Relaxed surfaces of NiCo2Ge6 (Immm)

Miller indices refer to the conventional cell with roughly a = 4.0 Å, b = 12.0 Å, c = 5.7 Å. A slab's termination, or an adsorbate's site, needn't be the most stable one. Unless it was free, the lattice is the bulk crystal's, which may come from another functional.

A (031) slab (6 Co, 18 Ge and 3 Ni atoms), relaxed in r2SCAN:
27
Lattice="3.9728 0 0 1.9864 10.3145 0 0 0 22.1527" pbc="T T F"
Ge 3.978 2.35 7.036
Ge 3.979 9.123 7.01
Ge 1.992 5.704 7.069
Ni 0.005 0.005 7.784
Co 1.991 3.413 7.838
Co 3.978 6.877 7.838
Ge 1.989 1.126 8.623
Ge 3.976 4.589 8.602
Ge 1.99 8.023 8.617
Ge 1.988 3.414 10.225
Ge 3.974 6.895 10.22
Ge 1.987 10.308 10.258
Co 1.986 1.143 11.085
Ni 3.973 4.579 11.076
Co 1.987 8.016 11.068
Ge 3.971 2.264 11.932
Ge 1.985 5.745 11.927
Ge 3.972 9.165 11.895
Ge 1.983 1.136 13.536
Ge 1.983 8.033 13.53
Ge 3.97 4.57 13.55
Co 3.967 2.282 14.314
Co 1.981 5.746 14.314
Ni 3.968 9.154 14.368
Ge 3.967 0.036 15.143
Ge 1.981 3.455 15.084
Ge 3.967 6.809 15.117

A (031) slab with H added as an adsorbate (12 Co, 36 Ge, 1 H and 6 Ni atoms), relaxed in r2SCAN with the first 30 atoms held:
55
Lattice="7.9455 0 0 1.9864 10.3145 0 0 0 22.1527" pbc="T T F"
Ge 3.978 2.35 5.786
Ge 7.951 2.35 5.786
Ge 1.992 5.704 5.819
Ge 5.965 5.704 5.819
Ge 3.979 9.123 5.76
Ge 7.952 9.123 5.76
Ni 0.005 0.005 6.534
Ni 3.978 0.005 6.534
Co 1.991 3.413 6.588
Co 5.964 3.413 6.588
Co 3.978 6.877 6.588
Co 7.951 6.877 6.588
Ge 1.989 1.126 7.373
Ge 5.962 1.126 7.373
Ge 3.976 4.589 7.352
Ge 7.949 4.589 7.352
Ge 1.99 8.023 7.367
Ge 5.963 8.023 7.367
Ge 1.988 3.414 8.975
Ge 5.96 3.414 8.975
Ge 3.974 6.895 8.97
Ge 7.947 6.895 8.97
Ge 1.987 10.308 9.008
Ge 5.96 10.308 9.008
Co 1.986 1.143 9.835
Co 5.959 1.143 9.835
Ni 3.973 4.579 9.826
Ni 7.946 4.579 9.826
Co 1.987 8.016 9.818
Co 5.96 8.016 9.818
Ge 3.975 9.168 10.637
Ge 7.946 9.17 10.635
Ge 3.974 2.269 10.681
Ge 7.945 2.261 10.68
Ge 1.992 5.747 10.669
Ge 5.951 5.747 10.67
Ge 7.929 4.596 12.242
Ge 2.012 1.157 12.28
Ge 5.955 1.157 12.285
Ge 3.975 4.558 12.29
Ge 1.995 8.023 12.272
Ge 5.971 8.027 12.262
Co 7.97 2.29 13.083
Co 1.996 5.726 13.071
Co 5.954 5.741 13.075
Ni 3.983 9.164 13.122
Ni 7.96 9.154 13.118
Co 3.996 2.281 13.179
Ge 6.001 3.46 13.822
Ge 3.972 6.812 13.839
Ge 7.948 0.034 13.851
Ge 1.929 3.482 13.853
Ge 7.948 6.8 13.853
Ge 5.974 10.307 13.876
H 3.423 2.638 14.576

A (031) slab with H added as an adsorbate (12 Co, 36 Ge, 1 H and 6 Ni atoms), relaxed in r2SCAN with the first 30 atoms held:
55
Lattice="7.9455 0 0 1.9864 10.3145 0 0 0 22.1527" pbc="T T F"
Ge 3.978 2.35 5.786
Ge 7.951 2.35 5.786
Ge 1.992 5.704 5.819
Ge 5.965 5.704 5.819
Ge 3.979 9.123 5.76
Ge 7.952 9.123 5.76
Ni 0.005 0.005 6.534
Ni 3.978 0.005 6.534
Co 1.991 3.413 6.588
Co 5.964 3.413 6.588
Co 3.978 6.877 6.588
Co 7.951 6.877 6.588
Ge 1.989 1.126 7.373
Ge 5.962 1.126 7.373
Ge 3.976 4.589 7.352
Ge 7.949 4.589 7.352
Ge 1.99 8.023 7.367
Ge 5.963 8.023 7.367
Ge 1.988 3.414 8.975
Ge 5.96 3.414 8.975
Ge 3.974 6.895 8.97
Ge 7.947 6.895 8.97
Ge 1.987 10.308 9.008
Ge 5.96 10.308 9.008
Co 1.986 1.143 9.835
Co 5.959 1.143 9.835
Ni 3.973 4.579 9.826
Ni 7.946 4.579 9.826
Co 1.987 8.016 9.818
Co 5.96 8.016 9.818
Ge 3.973 9.171 10.647
Ge 7.947 9.164 10.635
Ge 3.967 2.26 10.669
Ge 7.951 2.264 10.67
Ge 1.985 5.753 10.675
Ge 5.962 5.754 10.673
Ge 3.982 4.543 12.246
Ge 1.99 1.129 12.291
Ge 5.966 1.164 12.258
Ge 7.947 4.578 12.281
Ge 2.006 8.042 12.271
Ge 5.951 8.045 12.271
Co 3.978 2.291 13.07
Co 7.95 2.296 13.069
Co 2.009 5.761 13.078
Co 5.946 5.768 13.076
Ni 7.952 9.155 13.119
Ni 3.977 9.174 13.215
Ge 1.982 3.467 13.812
Ge 5.961 3.462 13.827
Ge 7.946 6.792 13.815
Ge 4.019 0.068 13.873
Ge 7.9 0.074 13.872
Ge 3.974 6.736 13.907
H 3.974 8.392 14.587

A (031) slab with H added as an adsorbate (12 Co, 36 Ge, 1 H and 6 Ni atoms), relaxed in r2SCAN with the first 30 atoms held:
55
Lattice="7.9455 0 0 1.9864 10.3145 0 0 0 22.1527" pbc="T T F"
Ge 3.978 2.35 5.786
Ge 7.951 2.35 5.786
Ge 1.992 5.704 5.819
Ge 5.965 5.704 5.819
Ge 3.979 9.123 5.76
Ge 7.952 9.123 5.76
Ni 0.005 0.005 6.534
Ni 3.978 0.005 6.534
Co 1.991 3.413 6.588
Co 5.964 3.413 6.588
Co 3.978 6.877 6.588
Co 7.951 6.877 6.588
Ge 1.989 1.126 7.373
Ge 5.962 1.126 7.373
Ge 3.976 4.589 7.352
Ge 7.949 4.589 7.352
Ge 1.99 8.023 7.367
Ge 5.963 8.023 7.367
Ge 1.988 3.414 8.975
Ge 5.96 3.414 8.975
Ge 3.974 6.895 8.97
Ge 7.947 6.895 8.97
Ge 1.987 10.308 9.008
Ge 5.96 10.308 9.008
Co 1.986 1.143 9.835
Co 5.959 1.143 9.835
Ni 3.973 4.579 9.826
Ni 7.946 4.579 9.826
Co 1.987 8.016 9.818
Co 5.96 8.016 9.818
Ge 3.977 9.166 10.648
Ge 7.946 9.164 10.635
Ge 3.962 2.264 10.667
Ge 7.954 2.263 10.669
Ge 1.988 5.749 10.671
Ge 5.962 5.75 10.666
Ge 5.945 1.173 12.23
Ge 1.985 1.129 12.277
Ge 3.99 4.558 12.276
Ge 7.951 4.558 12.284
Ge 2.012 8.047 12.265
Ge 5.967 8.051 12.28
Co 3.965 2.275 13.076
Co 7.955 2.26 13.075
Co 5.973 5.748 13.064
Co 1.998 5.753 13.07
Ni 7.986 9.16 13.125
Ni 4 9.151 13.215
Ge 5.962 3.45 13.829
Ge 1.985 3.465 13.807
Ge 3.988 6.757 13.841
Ge 7.953 6.789 13.828
Ge 4.039 0.041 13.866
Ge 7.876 0.066 13.925
H 3.367 9.532 14.596

A (031) slab with O added as an adsorbate (12 Co, 36 Ge, 6 Ni and 1 O atoms), relaxed in r2SCAN with the first 30 atoms held:
55
Lattice="7.9455 0 0 1.9864 10.3145 0 0 0 22.1527" pbc="T T F"
Ge 3.978 2.35 5.786
Ge 7.951 2.35 5.786
Ge 1.992 5.704 5.819
Ge 5.965 5.704 5.819
Ge 3.979 9.123 5.76
Ge 7.952 9.123 5.76
Ni 0.005 0.005 6.534
Ni 3.978 0.005 6.534
Co 1.991 3.413 6.588
Co 5.964 3.413 6.588
Co 3.978 6.877 6.588
Co 7.951 6.877 6.588
Ge 1.989 1.126 7.373
Ge 5.962 1.126 7.373
Ge 3.976 4.589 7.352
Ge 7.949 4.589 7.352
Ge 1.99 8.023 7.367
Ge 5.963 8.023 7.367
Ge 1.988 3.414 8.975
Ge 5.96 3.414 8.975
Ge 3.974 6.895 8.97
Ge 7.947 6.895 8.97
Ge 1.987 10.308 9.008
Ge 5.96 10.308 9.008
Co 1.986 1.143 9.835
Co 5.959 1.143 9.835
Ni 3.973 4.579 9.826
Ni 7.946 4.579 9.826
Co 1.987 8.016 9.818
Co 5.96 8.016 9.818
Ge 3.955 9.164 10.633
Ge 7.949 9.175 10.631
Ge 3.979 2.263 10.683
Ge 7.943 2.272 10.685
Ge 2.001 5.74 10.736
Ge 5.959 5.747 10.667
Ge 5.899 8.08 12.206
Ge 1.988 1.123 12.259
Ge 5.972 1.122 12.278
Ge 3.976 4.593 12.315
Ge 7.972 4.622 12.299
Ge 1.961 8.01 12.282
Co 3.99 2.277 13.076
Co 7.953 2.328 13.072
Co 5.992 5.759 13.055
Ni 7.929 9.137 13.117
Ni 3.921 9.157 13.114
Co 2.05 5.716 13.242
Ge 2.018 3.325 13.843
Ge 5.965 3.44 13.817
Ge 3.959 0.023 13.875
Ge 7.93 0.078 13.891
Ge 4.094 6.856 13.874
Ge 7.762 6.936 14.077
O 1.232 6.194 14.826

A (031) slab with O added as an adsorbate (12 Co, 36 Ge, 6 Ni and 1 O atoms), relaxed in r2SCAN with the first 30 atoms held:
55
Lattice="7.9455 0 0 1.9864 10.3145 0 0 0 22.1527" pbc="T T F"
Ge 3.978 2.35 5.786
Ge 7.951 2.35 5.786
Ge 1.992 5.704 5.819
Ge 5.965 5.704 5.819
Ge 3.979 9.123 5.76
Ge 7.952 9.123 5.76
Ni 0.005 0.005 6.534
Ni 3.978 0.005 6.534
Co 1.991 3.413 6.588
Co 5.964 3.413 6.588
Co 3.978 6.877 6.588
Co 7.951 6.877 6.588
Ge 1.989 1.126 7.373
Ge 5.962 1.126 7.373
Ge 3.976 4.589 7.352
Ge 7.949 4.589 7.352
Ge 1.99 8.023 7.367
Ge 5.963 8.023 7.367
Ge 1.988 3.414 8.975
Ge 5.96 3.414 8.975
Ge 3.974 6.895 8.97
Ge 7.947 6.895 8.97
Ge 1.987 10.308 9.008
Ge 5.96 10.308 9.008
Co 1.986 1.143 9.835
Co 5.959 1.143 9.835
Ni 3.973 4.579 9.826
Ni 7.946 4.579 9.826
Co 1.987 8.016 9.818
Co 5.96 8.016 9.818
Ge 3.963 2.256 10.678
Ge 7.955 2.264 10.679
Ge 1.981 5.753 10.684
Ge 5.966 5.751 10.681
Ge 3.973 9.186 10.709
Ge 7.949 9.154 10.655
Ge 5.968 1.164 12.248
Ge 3.976 4.515 12.238
Ge 1.985 1.124 12.29
Ge 7.949 4.577 12.29
Ge 2.003 8.029 12.286
Ge 5.954 8.027 12.289
Co 3.973 2.277 13.077
Co 7.953 2.301 13.076
Co 5.93 5.744 13.086
Co 2.025 5.751 13.087
Ni 7.954 9.136 13.119
Ni 3.976 9.241 13.257
Ge 5.957 3.448 13.84
Ge 1.986 3.472 13.844
Ge 4.082 0.083 13.903
Ge 7.843 0.096 13.9
Ge 7.944 6.767 13.854
Ge 3.979 6.658 14.086
O 3.978 8.225 14.858

A (101) slab with H added as an adsorbate (6 Co, 18 Ge, 1 H and 3 Ni atoms), relaxed in r2SCAN with the first 15 atoms held:
28
Lattice="6.8755 0 0 -3.4378 5.9613 0 0 0 22.1344" pbc="T T F"
Ge 0.025 0 5.783
Ge 3.418 2.032 5.784
Ge -0.019 3.93 5.784
Ni 4.574 0 6.54
Co 1.145 1.985 6.571
Co -2.293 3.977 6.571
Ge 2.28 0 7.352
Ge -1.148 1.989 7.362
Ge 2.29 3.972 7.362
Ge 4.588 0 8.993
Ge 1.134 2.012 8.968
Ge 4.572 3.949 8.968
Ni 2.285 0 9.817
Co 5.722 1.98 9.817
Co 2.285 3.982 9.817
Ge 6.856 0.001 10.61
Ge 3.437 2.012 10.631
Ge -0.003 3.949 10.64
Ge 2.31 0.041 12.24
Ge 5.698 1.983 12.254
Ge 2.282 3.95 12.252
Co -0.021 3.964 13.076
Ni 3.423 5.945 13.105
Co 3.423 1.978 13.187
Ge 1.109 2.006 13.81
Ge -2.259 3.998 13.83
Ge 1.113 5.917 13.808
H 3.749 2.542 14.59

A (101) slab with H added as an adsorbate (6 Co, 18 Ge, 1 H and 3 Ni atoms), relaxed in r2SCAN with the first 15 atoms held:
28
Lattice="6.8755 0 0 -3.4378 5.9613 0 0 0 22.1344" pbc="T T F"
Ge 0.025 0 5.783
Ge 3.418 2.032 5.784
Ge -0.019 3.93 5.784
Ni 4.574 0 6.54
Co 1.145 1.985 6.571
Co -2.293 3.977 6.571
Ge 2.28 0 7.352
Ge -1.148 1.989 7.362
Ge 2.29 3.972 7.362
Ge 4.588 0 8.993
Ge 1.134 2.012 8.968
Ge 4.572 3.949 8.968
Ni 2.285 0 9.817
Co 5.722 1.98 9.817
Co 2.285 3.982 9.817
Ge 6.855 0 10.606
Ge 3.437 2.013 10.637
Ge -0.001 3.948 10.637
Ge 2.244 0 12.237
Ge -1.14 1.977 12.248
Ge 2.298 3.984 12.248
Co 3.447 1.975 13.076
Co 0.009 3.986 13.076
Ni 0.011 0 13.197
Ge 1.191 2.06 13.795
Ge -2.247 3.901 13.795
Ge 4.466 0 13.858
H 6.116 0 14.566

A (101) slab with O added as an adsorbate (6 Co, 18 Ge, 3 Ni and 1 O atoms), relaxed in r2SCAN with the first 15 atoms held:
28
Lattice="6.8755 0 0 -3.4378 5.9613 0 0 0 22.1344" pbc="T T F"
Ge 0.025 0 5.783
Ge 3.418 2.032 5.784
Ge -0.019 3.93 5.784
Ni 4.574 0 6.54
Co 1.145 1.985 6.571
Co -2.293 3.977 6.571
Ge 2.28 0 7.352
Ge -1.148 1.989 7.362
Ge 2.29 3.972 7.362
Ge 4.588 0 8.993
Ge 1.134 2.012 8.968
Ge 4.572 3.949 8.968
Ni 2.285 0 9.817
Co 5.722 1.98 9.817
Co 2.285 3.982 9.817
Ge 6.858 0.014 10.617
Ge 0.005 3.954 10.644
Ge 3.433 2.008 10.684
Ge 2.334 0.093 12.228
Ge 5.692 2.003 12.262
Ge 2.291 3.955 12.261
Co -0.035 3.993 13.053
Ni -3.424 5.947 13.087
Co 3.412 1.986 13.236
Ge 1.034 2.02 13.844
Ge 1.153 5.861 13.832
Ge -2.161 4.159 14.083
O 3.876 2.793 14.818

A (101) slab with O added as an adsorbate (6 Co, 18 Ge, 3 Ni and 1 O atoms), relaxed in r2SCAN with the first 15 atoms held:
28
Lattice="6.8755 0 0 -3.4378 5.9613 0 0 0 22.1344" pbc="T T F"
Ge 0.025 0 5.783
Ge 3.418 2.032 5.784
Ge -0.019 3.93 5.784
Ni 4.574 0 6.54
Co 1.145 1.985 6.571
Co -2.293 3.977 6.571
Ge 2.28 0 7.352
Ge -1.148 1.989 7.362
Ge 2.29 3.972 7.362
Ge 4.588 0 8.993
Ge 1.134 2.012 8.968
Ge 4.572 3.949 8.968
Ni 2.285 0 9.817
Co 5.722 1.98 9.817
Co 2.285 3.982 9.817
Ge 0 0 10.685
Ge 3.425 2.013 10.661
Ge -0.012 3.948 10.661
Ge -1.2 5.96 12.233
Ge 5.718 1.983 12.255
Ge 2.28 3.977 12.254
Co 3.425 1.96 13.098
Co -0.012 4 13.099
Ni -3.376 5.961 13.23
Ge 1.217 2.14 13.875
Ge 4.655 3.819 13.874
Ge 4.352 0 14.107
O 2.523 5.96 14.817

A (101) slab (6 Co, 18 Ge and 3 Ni atoms), relaxed in r2SCAN with the first 15 atoms held:
27
Lattice="6.8755 0 0 -3.4378 5.9613 0 0 0 22.1344" pbc="T T F"
Ge 0.025 0 5.783
Ge 3.418 2.032 5.784
Ge -0.019 3.93 5.784
Ni 4.574 0 6.54
Co 1.145 1.985 6.571
Co -2.293 3.977 6.571
Ge 2.28 0 7.352
Ge -1.148 1.989 7.362
Ge 2.29 3.972 7.362
Ge 4.588 0 8.993
Ge 1.134 2.012 8.968
Ge 4.572 3.949 8.968
Ni 2.285 0 9.817
Co 5.722 1.98 9.817
Co 2.285 3.982 9.817
Ge 6.859 0 10.613
Ge 3.434 2.01 10.645
Ge -0.003 3.951 10.644
Ge 2.292 0.003 12.28
Ge 5.718 1.994 12.266
Ge 2.28 3.972 12.266
Ni 6.872 0.002 13.084
Co 3.425 1.984 13.059
Co -0.012 3.981 13.058
Ge 4.55 0.002 13.841
Ge 1.15 2.033 13.837
Ge 4.587 3.931 13.836
